Relaxed point defects in Sr8Sb4OF2 (I4/mmm)

Each is one defect in a periodic cell, named by the atoms that it adds and removes. Nearby atoms may have rearranged, and its site needn't be the most stable one. Unless it was free, the lattice is the bulk crystal's, which may come from another functional.

One Sr vacancy (F10O5Sb20Sr39), relaxed in r2SCAN+rVV10:
74
Lattice="9.8185 4.9092 0 24.5462 0 0 2.4546 2.4546 -17.8647" pbc="T T T"
Sr 9.818 2.456 -17.861
Sr 14.721 2.455 -17.855
Sr 22.092 4.912 -17.859
Sr 27 4.905 -17.856
Sr 34.367 7.362 -17.86
Sr 12.273 4.906 -17.831
O 27.002 2.451 -17.658
O 12.27 2.454 -17.649
Sb 9.77 4.906 -15.485
Sb 14.77 4.915 -15.483
Sb 19.616 4.892 -15.494
Sb 24.542 4.903 -15.487
Sb 29.483 4.926 -15.496
Sr 12.265 2.445 -14.966
Sr 27.008 2.447 -14.981
Sr 17.182 2.462 -14.896
Sr 7.363 2.458 -14.826
Sr 22.086 2.453 -14.845
Sr 9.858 4.924 -12.159
Sr 14.711 4.888 -12.151
Sr 19.606 4.893 -12.159
Sr 24.577 4.89 -12.172
Sr 29.41 4.912 -12.17
Sb 12.236 2.423 -11.559
Sb 27.03 2.404 -11.594
Sb 17.159 2.482 -11.591
Sb 22.083 2.452 -11.551
Sb 7.373 2.468 -11.517
F 24.279 4.873 -9.766
F 29.717 4.952 -9.765
F 14.728 4.82 -9.698
F 9.901 4.923 -9.696
F 19.542 4.886 -9.697
Sr 21.97 4.805 -8.951
Sr 14.93 2.183 -8.935
Sr 19.343 2.248 -8.938
Sr 9.818 2.455 -8.935
Sr 24.821 2.669 -8.92
Sr 4.694 2.754 -8.909
Sr 12.379 4.795 -8.917
Sr 17.067 5.034 -8.909
Sr 32.031 5.022 -8.943
F 12.301 2.373 -8.177
F 7.347 2.548 -8.164
F 22.153 2.463 -8.159
F 27.036 2.198 -8.088
F 17.137 2.725 -8.093
Sb 9.847 4.885 -6.339
Sb 14.728 4.928 -6.283
Sb 19.622 4.933 -6.347
Sb 24.512 4.895 -6.255
Sb 29.503 4.949 -6.259
Sr 12.31 2.434 -5.706
Sr 17.158 2.42 -5.686
Sr 7.335 2.487 -5.7
Sr 22.101 2.461 -5.71
Sr 27.025 2.503 -5.68
Sr 9.823 4.904 -3.039
Sr 19.635 4.913 -3.046
Sr 14.728 4.912 -2.895
Sr 24.532 4.905 -2.891
Sr 29.47 4.919 -2.881
Sb 12.229 2.448 -2.372
Sb 26.973 2.436 -2.373
Sb 7.412 2.456 -2.372
Sb 17.202 2.476 -2.375
Sb 22.095 2.459 -2.371
O 14.727 4.911 -0.194
O 29.458 4.91 -0.179
O 24.544 4.909 -0.111
Sr 4.909 2.453 -0.026
Sr 14.727 2.459 -0.022
Sr 12.274 4.907 0.001
Sr 27.003 4.91 -0.022

Sn in place of one Sb atom (F8O4Sb15SnSr32, charge -1), loosely relaxed in r2SCAN+rVV10:
60
Lattice="-9.8185 0 0 -4.9092 9.8185 0 2.4546 -2.4546 -17.8647" pbc="T T T"
Sr -9.817 2.47 -17.86
Sr -7.383 4.907 -17.852
Sr -2.434 4.907 -17.852
Sr -7.364 0 -17.837
Sr -2.453 -0.001 -17.842
Sr -4.909 2.473 -17.837
Sr -4.909 7.345 -17.837
O -7.359 2.447 -17.563
O -2.458 2.446 -17.573
O -12.277 7.369 -17.576
O -7.36 7.369 -17.588
Sb -4.907 0.003 -15.49
Sb -0.004 -0.001 -15.491
Sb -4.905 4.91 -15.465
Sb -9.815 4.911 -15.45
Sr -7.364 2.462 -14.974
Sr -2.45 2.461 -14.972
Sr -12.276 7.356 -14.974
Sr -7.362 7.358 -14.974
Sr -4.912 0.002 -12.21
Sr -0.001 -0.003 -12.216
Sr -9.821 4.91 -12.205
Sr -4.909 4.911 -12.222
Sb -7.363 2.457 -11.514
Sb -2.453 2.459 -11.516
Sb -12.277 7.366 -11.513
Sb -7.363 7.365 -11.509
F -4.911 0 -9.728
F 0.003 -0.001 -9.731
F -9.82 4.914 -9.727
F -4.905 4.915 -9.739
Sr -7.363 -0.003 -8.973
Sr -2.454 0.004 -8.98
Sr -9.82 2.454 -8.974
Sr -4.911 2.457 -8.973
Sr -7.362 4.905 -8.978
Sr -2.456 4.91 -8.973
Sr -9.82 7.366 -8.968
Sr -4.911 7.364 -8.97
F -7.366 2.442 -8.187
F -2.457 2.463 -8.186
F -12.274 7.361 -8.186
F -7.366 7.362 -8.184
Sb -4.894 0.012 -6.415
Sb -0.013 0.012 -6.414
Sb -9.811 4.894 -6.419
Sb -4.925 4.897 -6.417
Sr -2.457 2.449 -5.717
Sr -7.362 2.459 -5.718
Sr -12.272 7.365 -5.7
Sr -7.364 7.365 -5.718
Sr -4.959 -0.057 -3.043
Sr 0.044 -0.049 -3.039
Sr -9.86 4.961 -3.042
Sr -4.858 4.966 -3.048
Sb -2.454 2.418 -2.388
Sb -7.362 2.496 -2.383
Sn -12.275 7.364 -2.39
Sb -7.365 7.36 -2.39
Sr -12.273 9.801 0

Sn in place of one Sb atom (F8O4Sb15SnSr32, charge +1, atomic moments summing to 0.8 μB), loosely relaxed in r2SCAN+rVV10:
60
Lattice="-9.8185 0 0 -4.9092 9.8185 0 2.4546 -2.4546 -17.8647" pbc="T T T"
O -7.364 2.45 -17.815
O -2.454 2.459 -17.848
O -12.272 7.364 -17.763
O -7.364 7.365 -17.811
Sb -4.904 0.009 -15.49
Sb -0.013 0.01 -15.487
Sb -9.813 4.905 -15.483
Sb -4.909 4.902 -15.477
Sr -12.276 7.363 -15.077
Sr -7.368 2.433 -14.986
Sr -2.452 2.483 -14.981
Sr -7.358 7.359 -14.963
Sr -4.819 0.106 -12.22
Sr -0.105 0.09 -12.213
Sr -9.725 4.827 -12.216
Sr -5.02 4.804 -12.226
Sn -12.278 7.354 -11.601
Sb -7.369 2.37 -11.515
Sb -2.449 2.531 -11.51
Sb -7.361 7.358 -11.509
F -4.918 -0.012 -9.723
F -0.003 -0.016 -9.725
F -9.824 4.931 -9.726
F -4.914 4.919 -9.728
Sr -7.37 0.01 -8.852
Sr -2.458 -0.004 -8.921
Sr -9.823 2.455 -8.923
Sr -4.915 2.454 -8.918
Sr -7.368 4.909 -8.917
Sr -2.458 4.898 -8.856
Sr -9.814 7.363 -8.845
Sr -4.923 7.359 -8.849
F -2.462 2.439 -8.167
F -7.366 2.467 -8.162
F -12.274 7.364 -8.136
F -7.368 7.362 -8.149
Sb -4.911 -0.002 -6.373
Sb 0.006 0.001 -6.377
Sb -9.822 4.903 -6.37
Sb -4.903 4.901 -6.367
Sr -2.459 2.45 -5.679
Sr -7.362 2.467 -5.675
Sr -12.272 7.359 -5.657
Sr -7.365 7.361 -5.663
Sr -4.91 -0.009 -2.962
Sr 0.003 -0.006 -2.991
Sr -9.82 4.919 -2.969
Sr -4.906 4.917 -2.956
Sb -7.369 2.453 -2.386
Sb -2.451 2.452 -2.389
Sb -12.276 7.367 -2.383
Sb -7.367 7.366 -2.372
Sr -9.82 2.454 -0.009
Sr -4.907 2.458 0.001
Sr -12.273 4.912 -0.009
Sr -7.364 4.915 -0.004
Sr -9.817 7.362 -0.002
Sr -4.91 7.363 -0.016
Sr -12.267 9.815 -0.013
Sr -7.369 9.815 -0.006

Sn in place of one Sb atom (F8O4Sb15SnSr32, charge +3), loosely relaxed in r2SCAN+rVV10:
60
Lattice="-9.8185 0 0 -4.9092 9.8185 0 2.4546 -2.4546 -17.8647" pbc="T T T"
Sr -2.312 -0.044 -17.853
Sr -7.18 -0.054 -17.848
Sr -9.66 2.415 -17.809
Sr -4.758 2.408 -17.836
Sr -7.208 4.847 -17.843
Sr -4.762 7.304 -17.83
O -12.112 7.307 -17.684
O -7.215 2.382 -17.588
O -2.284 2.403 -17.568
Sb -4.65 -0.063 -15.519
Sb -9.645 4.858 -15.457
Sb -4.782 4.919 -15.443
Sb 0.269 -0.144 -15.15
Sr -11.985 7.24 -15.137
Sr -7.192 2.333 -15.012
Sr -2.382 2.518 -15.014
Sr -7.287 7.269 -14.872
Sn -7.793 -0.72 -12.536
Sr -4.692 0.149 -12.272
Sr -9.73 4.665 -12.204
Sr -5.222 4.751 -12.24
Sr -0.898 0.172 -12.073
Sb -7.544 2.159 -11.587
Sb -2.657 2.767 -11.465
Sb -7.599 7.242 -11.467
F -5.069 -0.076 -9.764
F -5.033 4.999 -9.771
F -0.325 0.067 -9.679
F -9.988 4.941 -9.725
Sr -5.07 7.411 -9.022
Sr -7.504 0.027 -8.948
Sr -5.003 2.415 -8.9
Sr -9.945 2.461 -8.86
F -12.352 7.329 -8.852
Sr -9.847 7.34 -8.869
Sr -2.578 4.842 -8.795
Sr -7.453 4.911 -8.768
Sr -2.614 -0.013 -8.671
F -7.442 2.47 -8.193
F -2.543 2.406 -8.095
F -7.424 7.35 -8.098
Sb -5.007 -0.047 -6.353
Sb -0.003 -0.043 -6.384
Sb -9.894 4.898 -6.376
Sb -4.945 4.904 -6.406
Sr -7.377 2.399 -5.656
Sr -2.48 2.421 -5.599
Sr -7.363 7.346 -5.609
Sr -12.304 7.366 -5.629
Sr -4.812 4.866 -3.051
Sr 0.104 -0.049 -2.993
Sr -9.715 4.873 -3.028
Sr -4.788 -0.056 -2.863
Sb -7.235 2.439 -2.379
Sb -12.156 7.278 -2.369
Sb -2.31 2.429 -2.301
Sb -7.218 7.3 -2.345
O -9.657 9.771 -0.129
Sr -4.76 7.302 -0.023
Sr -12.102 9.765 -0.047

Sn in place of one Sb atom (F8O4Sb15SnSr32, atomic moments summing to 0.4 μB), relaxed in r2SCAN+rVV10:
60
Lattice="-9.8185 0 0 -4.9092 9.8185 0 2.4546 -2.4546 -17.8647" pbc="T T T"
Sr -2.452 4.901 -17.846
O -2.45 2.45 -17.657
O -12.27 7.356 -17.7
Sb -4.903 -0.002 -15.502
Sb 0 -0.007 -15.492
Sb -9.755 4.904 -15.494
Sb -4.966 4.897 -15.501
Sr -2.453 2.462 -15.002
Sr -12.269 7.354 -15.007
Sr -7.361 2.432 -14.832
Sr -7.361 7.354 -14.832
Sr -4.886 -0.007 -12.183
Sr -0.053 0.007 -12.187
Sr -9.803 4.909 -12.193
Sr -4.905 4.91 -12.189
Sb -7.382 2.419 -11.494
Sb -2.434 2.49 -11.523
Sn -12.273 7.371 -11.549
Sb -7.365 7.361 -11.486
F -4.87 0.034 -9.694
F -0.001 -0.011 -9.714
F -9.826 4.929 -9.714
F -4.948 4.878 -9.703
Sr -7.356 -0.014 -8.906
Sr -2.445 -0.001 -8.918
Sr -9.821 2.456 -8.944
Sr -4.91 2.454 -8.94
Sr -7.376 4.907 -8.921
Sr -2.463 4.915 -8.903
Sr -4.908 7.346 -8.913
Sr -9.82 7.383 -8.912
F -2.458 2.446 -8.171
F -7.363 2.457 -8.167
F -7.364 7.361 -8.157
F -12.272 7.357 -8.125
Sb -0.001 -0.004 -6.374
Sb -9.819 4.899 -6.355
Sb -4.909 4.906 -6.372
Sb -4.907 -0.002 -6.347
Sr -2.451 2.448 -5.69
Sr -7.365 2.452 -5.692
Sr -12.243 7.361 -5.669
Sr -7.388 7.361 -5.683
Sr -4.907 4.901 -3.054
Sr 0.002 -0.006 -3.037
Sr -4.906 -0.001 -2.892
Sr -9.814 4.899 -2.895
Sb -7.361 2.449 -2.393
Sb -2.454 2.45 -2.387
Sb -12.321 7.354 -2.38
Sb -7.31 7.353 -2.388
O -4.906 -0.006 -0.252
O -9.816 4.903 -0.246
Sr -9.815 2.45 -0.014
Sr -4.906 2.45 -0.008
Sr -12.268 4.903 -0.008
Sr -7.362 4.902 -0.008
Sr -9.816 7.356 -0.04
Sr -12.267 9.811 -0.009
Sr -7.364 9.809 -0.011

Sn in place of one Sb atom (F8O4Sb15SnSr32, charge +2, atomic moments summing to 1.2 μB), loosely relaxed in r2SCAN+rVV10:
60
Lattice="-9.8185 0 0 -4.9092 9.8185 0 2.4546 -2.4546 -17.8647" pbc="T T T"
Sr -2.456 0.001 -17.834
Sr -9.819 2.456 -17.84
Sr -4.911 2.454 -17.834
Sr -7.367 4.908 -17.823
O -7.366 2.453 -17.662
O -2.455 2.456 -17.696
O -12.274 7.365 -17.661
O -7.366 7.363 -17.716
Sb -4.916 -0.011 -15.474
Sb -0.001 -0.01 -15.474
Sb -9.823 4.923 -15.471
Sb -4.898 4.925 -15.472
Sr -12.275 7.361 -15.149
Sr -7.37 2.417 -15.017
Sr -2.452 2.502 -15.013
Sr -7.366 7.36 -14.99
Sr -0.158 0.134 -12.216
Sr -4.763 0.152 -12.221
Sr -9.669 4.771 -12.218
Sr -5.071 4.753 -12.223
Sn -12.286 7.349 -11.65
Sb -7.379 2.345 -11.498
Sb -2.445 2.56 -11.499
Sb -7.367 7.366 -11.507
F -4.932 -0.035 -9.733
F 0.019 -0.045 -9.737
F -4.897 4.936 -9.734
F -9.843 4.952 -9.738
Sr -7.366 0.047 -8.865
Sr -2.455 0.007 -8.91
Sr -9.821 2.453 -8.915
Sr -4.912 2.455 -8.909
Sr -7.367 4.899 -8.909
Sr -2.454 4.86 -8.862
Sr -9.768 7.366 -8.866
Sr -4.964 7.36 -8.865
F -12.269 7.366 -8.358
F -2.459 2.434 -8.152
F -7.363 2.473 -8.151
F -7.365 7.363 -8.138
Sb -4.916 -0.008 -6.383
Sb 0.011 -0.006 -6.395
Sb -9.829 4.913 -6.39
Sb -4.9 4.918 -6.384
Sr -2.461 2.444 -5.671
Sr -7.357 2.468 -5.67
Sr -12.27 7.364 -5.72
Sr -7.365 7.364 -5.661
Sr -4.915 0.001 -3.004
Sr 0.006 0.004 -3.039
Sr -9.826 4.914 -3.029
Sr -4.904 4.904 -3.011
Sb -7.366 2.462 -2.374
Sb -2.455 2.456 -2.374
Sb -12.271 7.361 -2.393
Sb -7.368 7.359 -2.365
Sr -2.467 0.002 -0.001
Sr -9.82 2.462 -0.005
Sr -4.908 7.357 0
Sr -12.263 9.817 -0.004

One interstitial H atom (F8HO4Sb16Sr32, charge +1), loosely relaxed in r2SCAN+rVV10:
61
Lattice="-9.8185 0 0 -4.9092 9.8185 0 2.4546 -2.4546 -17.8647" pbc="T T T"
O -7.332 7.357 -17.614
Sb -4.907 0.03 -15.513
Sb 0.048 0.023 -15.507
Sb -9.808 4.868 -15.5
Sb -4.849 4.868 -15.503
Sr -7.332 7.357 -15.017
Sr -12.246 7.357 -14.877
Sr -2.422 2.443 -14.838
Sr -7.339 2.452 -14.836
Sr -4.863 -0.026 -12.21
Sr 0.013 -0.022 -12.189
Sr -9.776 4.922 -12.209
Sr -4.889 4.902 -12.209
Sb -7.337 2.45 -11.493
Sb -2.417 2.451 -11.493
Sb -12.245 7.351 -11.508
Sb -7.34 7.355 -11.521
F -4.878 -0.006 -9.738
F 0.031 -0.037 -9.659
F -9.787 4.911 -9.727
F -4.875 4.898 -9.728
Sr -7.305 0.006 -8.977
Sr -2.446 0.006 -8.976
Sr -9.791 2.459 -9.012
Sr -4.879 2.456 -8.981
Sr -7.337 4.905 -8.958
Sr -4.883 7.326 -9.046
Sr -9.788 7.354 -8.972
Sr -2.417 4.904 -8.946
F -7.333 2.438 -8.162
F -2.422 2.436 -8.161
F -12.274 7.392 -8.164
F -7.304 7.399 -8.163
H -4.925 8.18 -6.522
Sb -4.863 -0.017 -6.42
Sb -9.795 4.819 -6.376
Sb -4.881 4.954 -6.395
Sb 0.052 0.154 -6.295
Sr -7.206 2.529 -5.685
Sr -2.535 2.513 -5.68
Sr -12.171 7.307 -5.688
Sr -7.411 7.265 -5.683
Sr -4.874 -0.016 -3.077
Sr -9.791 4.885 -2.899
Sr -4.873 4.932 -2.893
Sr 0.031 -0.001 -2.831
Sb -7.305 2.411 -2.407
Sb -2.448 2.411 -2.409
Sb -12.22 7.399 -2.416
Sb -7.355 7.399 -2.413
O -9.788 4.902 -0.299
O -4.877 4.905 -0.301
O -9.788 -0.003 -0.191
Sr -12.242 4.904 -0.053
Sr -7.332 4.909 -0.06
Sr -9.79 2.457 -0.03
Sr -4.876 2.452 -0.02
Sr -9.786 7.355 -0.032
Sr -4.879 7.353 -0.038
Sr -12.234 9.809 -0.004
Sr -7.339 9.81 -0.004

One interstitial H atom (F8HO4Sb16Sr32, charge -1), relaxed in r2SCAN+rVV10:
61
Lattice="-9.8185 0 0 -4.9092 9.8185 0 2.4546 -2.4546 -17.8647" pbc="T T T"
Sr -4.901 -2.447 -17.832
Sr 0.006 -2.45 -17.833
Sr -9.81 2.454 -17.835
Sr -4.903 2.453 -17.834
Sr -7.356 4.912 -17.765
Sr -2.447 4.911 -17.772
O -7.357 2.439 -17.599
O -2.447 2.465 -17.558
O -12.266 7.359 -17.554
O -7.357 7.385 -17.594
Sb -4.901 0.003 -15.478
Sb 0.007 0.003 -15.492
Sb -4.899 4.913 -15.458
Sb -9.809 4.912 -15.449
Sr -7.356 2.437 -14.974
Sr -2.449 2.447 -14.972
Sr -12.265 7.377 -14.971
Sr -7.356 7.387 -14.971
Sr -4.902 -0.02 -12.203
Sr 0.007 0.014 -12.228
Sr -9.808 4.935 -12.197
Sr -4.905 4.898 -12.225
Sb -7.353 2.456 -11.541
Sb -2.445 2.456 -11.537
Sb -12.261 7.368 -11.513
Sb -7.36 7.371 -11.516
F 0.009 -0.003 -9.769
F -4.902 4.919 -9.767
F -4.9 -0.007 -9.722
F -9.807 4.922 -9.718
Sr -7.356 -0.001 -8.972
Sr -2.445 -0.001 -8.974
Sr -4.902 2.445 -8.999
Sr -9.809 2.466 -9
Sr -7.354 4.914 -8.972
Sr -2.447 4.912 -8.971
Sr -4.902 7.367 -9.047
Sr -9.811 7.366 -8.839
F -7.355 2.456 -8.221
F -2.446 2.454 -8.216
F -12.288 7.363 -8.153
F -7.335 7.361 -8.157
Sb 0.01 0.11 -6.505
Sb -4.905 4.799 -6.503
Sb -4.901 -0.017 -6.383
Sb -9.812 4.923 -6.381
Sr -7.355 2.455 -5.742
Sr -2.445 2.455 -5.744
Sr -12.522 7.359 -5.662
Sr -7.1 7.37 -5.664
H -4.898 7.364 -4.406
Sr 0.008 -0.255 -3.2
Sr -4.903 5.167 -3.196
Sr -4.901 -0.013 -3.067
Sr -9.81 4.928 -3.063
Sb -7.358 2.457 -2.401
Sb -2.449 2.457 -2.403
Sb -12.183 7.369 -2.304
Sb -7.44 7.366 -2.309
Sr -9.809 2.439 -0.004
Sr -4.905 2.474 -0.004

One interstitial H atom (F8HO4Sb16Sr32, atomic moments summing to 0.4 μB), loosely relaxed in r2SCAN+rVV10:
61
Lattice="-9.8185 0 0 -4.9092 9.8185 0 2.4546 -2.4546 -17.8647" pbc="T T T"
O -7.334 7.361 -17.579
Sb -4.916 0.034 -15.515
Sb 0.054 0.034 -15.511
Sb -9.808 4.875 -15.511
Sb -4.847 4.875 -15.51
Sr -7.331 7.36 -15.007
Sr -12.245 7.365 -14.883
Sr -7.334 2.457 -14.834
Sr -2.425 2.451 -14.841
Sr -4.868 -0.024 -12.192
Sr 0.016 -0.021 -12.179
Sr -9.779 4.939 -12.188
Sr -4.89 4.936 -12.185
Sb -7.334 2.46 -11.493
Sb -2.421 2.463 -11.496
Sb -12.243 7.367 -11.513
Sb -7.339 7.365 -11.525
F -4.882 0.007 -9.736
F 0.033 0 -9.695
F -9.786 4.92 -9.722
F -4.877 4.921 -9.712
Sr -7.327 0.013 -8.96
Sr -2.431 0.015 -8.959
Sr -9.788 2.477 -8.941
Sr -4.881 2.459 -8.941
Sr -7.335 4.916 -8.947
Sr -2.421 4.91 -8.947
Sr -9.786 7.373 -8.91
Sr -4.88 7.363 -8.912
F -7.34 2.46 -8.181
F -2.419 2.459 -8.183
F -12.271 7.383 -8.185
F -7.303 7.388 -8.181
H -4.869 7.625 -6.537
Sb -4.878 -0.008 -6.433
Sb -4.88 4.774 -6.364
Sb -9.792 4.943 -6.385
Sb 0.029 0.179 -6.335
Sr -7.323 2.492 -5.698
Sr -2.43 2.491 -5.697
Sr -12.337 7.346 -5.72
Sr -7.232 7.362 -5.714
Sr -4.876 -0.009 -3.133
Sr 0.03 0.033 -2.888
Sr -9.788 4.919 -2.934
Sr -4.874 4.885 -2.905
Sb -7.306 2.411 -2.409
Sb -2.45 2.412 -2.416
Sb -12.227 7.405 -2.41
Sb -7.35 7.408 -2.415
O -9.787 4.916 -0.31
O -4.877 4.907 -0.301
O -9.788 0.005 -0.162
Sr -12.241 4.905 -0.063
Sr -7.334 4.91 -0.062
Sr -4.879 7.36 -0.05
Sr -7.328 0.002 -0.01
Sr -2.43 0.003 -0.008
Sr -9.79 2.468 -0.048
Sr -4.876 2.452 -0.018
Sr -9.786 7.364 -0.025

Na in place of one Sr atom (F8NaO4Sb16Sr31, charge -1), relaxed in r2SCAN+rVV10:
60
Lattice="-9.8185 0 0 -4.9092 9.8185 0 2.4546 -2.4546 -17.8647" pbc="T T T"
Sr -2.457 -0.003 -17.863
O -7.365 7.359 -17.853
Sr -4.911 7.36 -17.863
O -7.366 2.451 -17.816
O -2.456 2.451 -17.816
O -2.456 7.358 -17.839
Sb -4.911 -0.01 -15.496
Sb -0.002 -0.008 -15.496
Sb -9.814 4.904 -15.492
Sb -4.908 4.903 -15.493
Sr -7.365 2.449 -14.915
Sr -2.454 2.444 -14.912
Sr -12.271 7.354 -14.915
Sr -7.366 7.357 -14.901
Sr -4.928 -0.017 -12.176
Sr 0.021 -0.013 -12.176
Sr -9.819 4.896 -12.156
Sr -4.905 4.894 -12.157
Sb -12.273 7.329 -11.551
Sb -7.359 2.445 -11.539
Sb -2.449 2.439 -11.536
Sb -7.36 7.355 -11.534
F -4.85 -0.016 -9.725
F -0.04 -0.017 -9.722
F -9.815 4.9 -9.687
F -4.909 4.898 -9.686
Na -7.389 -0.079 -9.223
Sr -2.452 -0.003 -8.966
Sr -9.707 2.365 -8.929
Sr -5.026 2.361 -8.932
Sr -2.454 4.818 -8.944
Sr -7.365 4.982 -8.942
Sr -9.916 7.432 -8.93
Sr -4.818 7.422 -8.931
F -2.459 2.414 -8.186
F -7.367 2.618 -8.16
F -12.277 7.247 -8.184
F -7.366 7.392 -8.189
Sb -4.908 -0.005 -6.343
Sb -0.011 -0.002 -6.344
Sb -9.827 4.911 -6.343
Sb -4.911 4.912 -6.342
Sr -7.363 2.408 -5.728
Sr -2.457 2.443 -5.72
Sr -12.277 7.411 -5.738
Sr -7.366 7.372 -5.72
Sr -4.908 -0.002 -2.989
Sr -0.004 -0.002 -2.993
Sr -9.822 4.904 -3.006
Sr -4.91 4.904 -3.008
Sb -7.367 2.454 -2.385
Sb -2.457 2.451 -2.385
Sb -12.276 7.358 -2.38
Sb -7.365 7.356 -2.376
Sr -9.82 2.451 0.002
Sr -7.365 4.901 -0.001
Sr -2.457 4.903 0
Sr -9.821 7.358 -0.001
Sr -4.909 7.356 0.001
Sr -12.274 9.815 -0.002

Na in place of one Sr atom (F8NaO4Sb16Sr31, charge +1), loosely relaxed in r2SCAN+rVV10:
60
Lattice="-9.8185 0 0 -4.9092 9.8185 0 2.4546 -2.4546 -17.8647" pbc="T T T"
Sr -4.794 -2.396 -17.818
Sr -7.353 0.1 -17.81
Sr -4.978 7.364 -17.705
O -7.299 7.372 -17.564
O -11.378 6.418 -16.51
Sb -10.07 5.049 -15.561
Sb -4.866 0.061 -15.54
Sb 0 0.123 -15.533
Sb -4.974 4.844 -15.518
Sr -7.252 2.376 -14.859
Sr -7.336 7.438 -14.911
Sr -2.538 2.443 -14.747
Na -12.311 7.394 -14.674
Sr -4.972 -0.055 -12.215
Sr 0.028 -0.003 -12.225
Sr -9.894 5.014 -12.17
Sr -4.912 4.988 -12.212
Sb -7.405 2.512 -11.552
Sb -2.476 2.493 -11.487
Sb -12.299 7.385 -11.491
Sb -7.388 7.391 -11.543
F -0.023 0.034 -9.768
F -4.934 0.036 -9.749
F -9.836 4.948 -9.711
F -4.943 4.934 -9.728
Sr -7.389 0.025 -8.985
Sr -2.475 0.023 -9.003
Sr -9.844 2.485 -8.987
Sr -4.929 2.481 -8.989
Sr -7.384 4.935 -8.989
Sr -4.928 7.394 -8.982
Sr -2.482 4.935 -8.943
Sr -9.845 7.4 -8.944
F -7.384 2.487 -8.219
F -2.478 2.478 -8.186
F -12.291 7.387 -8.177
F -7.389 7.377 -8.209
Sb -0.019 0.027 -6.489
Sb -4.926 0.03 -6.431
Sb -9.838 4.927 -6.37
Sb -4.925 4.927 -6.38
Sr -7.369 2.498 -5.751
Sr -2.478 2.488 -5.735
Sr -12.282 7.362 -5.729
Sr -7.385 7.357 -5.747
Sr -0.001 -0.002 -3.276
Sr -4.91 0.014 -3.137
Sr -9.836 4.918 -3.005
Sr -4.919 4.909 -2.97
Sb -2.38 2.338 -2.369
Sb -7.425 2.373 -2.4
Sb -12.301 7.463 -2.377
Sb -7.368 7.477 -2.39
O -4.919 4.896 -0.426
O -9.837 4.887 -0.132
Sr -7.366 4.913 -0.09
Sr -2.487 4.922 -0.101
Sr -4.995 7.274 -0.064
Sr -4.899 2.49 -0.048
Sr -9.826 7.353 -0.034

Na in place of one Sr atom (F8NaO4Sb16Sr31, atomic moments summing to 0.4 μB), loosely relaxed in r2SCAN+rVV10:
60
Lattice="-9.8185 0 0 -4.9092 9.8185 0 2.4546 -2.4546 -17.8647" pbc="T T T"
Sr -7.363 4.933 -17.853
Sr -9.76 2.367 -17.842
Sr -4.962 2.37 -17.844
O -2.452 2.441 -17.594
O -7.361 2.482 -17.591
Sb -0.001 -0.054 -15.484
Sb -4.893 -0.047 -15.488
Sb -9.822 4.968 -15.502
Sb -4.906 4.967 -15.501
Sr -7.363 2.382 -15.051
Sr -2.451 2.454 -15.005
Sr -12.272 7.42 -14.883
Sr -7.364 7.368 -14.827
Sr -4.908 0.021 -12.18
Sr -0.002 0.021 -12.182
Sr -9.822 4.879 -12.201
Sr -4.912 4.879 -12.204
Sb -7.361 2.449 -11.516
Sb -2.455 2.454 -11.506
Sb -12.276 7.358 -11.482
Sb -7.366 7.354 -11.466
F -4.907 -0.004 -9.698
F -0.002 -0.005 -9.698
F -9.819 4.903 -9.717
F -4.909 4.905 -9.723
Sr -7.361 -0.007 -8.935
Sr -2.451 -0.007 -8.927
Sr -9.818 2.454 -8.935
Sr -4.91 2.454 -8.943
Sr -7.362 4.905 -8.94
Sr -2.452 4.906 -8.943
Sr -9.817 7.358 -8.926
Sr -4.907 7.359 -8.93
F -7.359 2.45 -8.169
F -2.451 2.45 -8.168
F -12.268 7.36 -8.155
F -7.36 7.36 -8.149
Sb -4.9 -0.002 -6.365
Sb 0.006 0.003 -6.353
Sb -9.816 4.902 -6.385
Sb -4.902 4.907 -6.401
Sr -7.358 2.426 -5.684
Sr -2.452 2.426 -5.686
Sr -12.266 7.388 -5.67
Sr -7.358 7.388 -5.669
Sr -9.814 4.852 -2.986
Sr -4.906 4.902 -3.039
Sr -4.908 0.002 -2.867
Sr 0.002 0.072 -2.82
Sb -7.361 2.501 -2.393
Sb -2.468 2.499 -2.395
Sb -12.263 7.31 -2.364
Sb -7.36 7.31 -2.363
O -4.908 0.015 -0.278
O 0.001 -0.028 -0.281
Sr -7.418 0.087 -0.026
Sr -2.397 0.085 -0.025
Na -9.816 2.455 -0.009
Sr -4.908 2.456 -0.003
Sr -4.907 7.341 -0.011
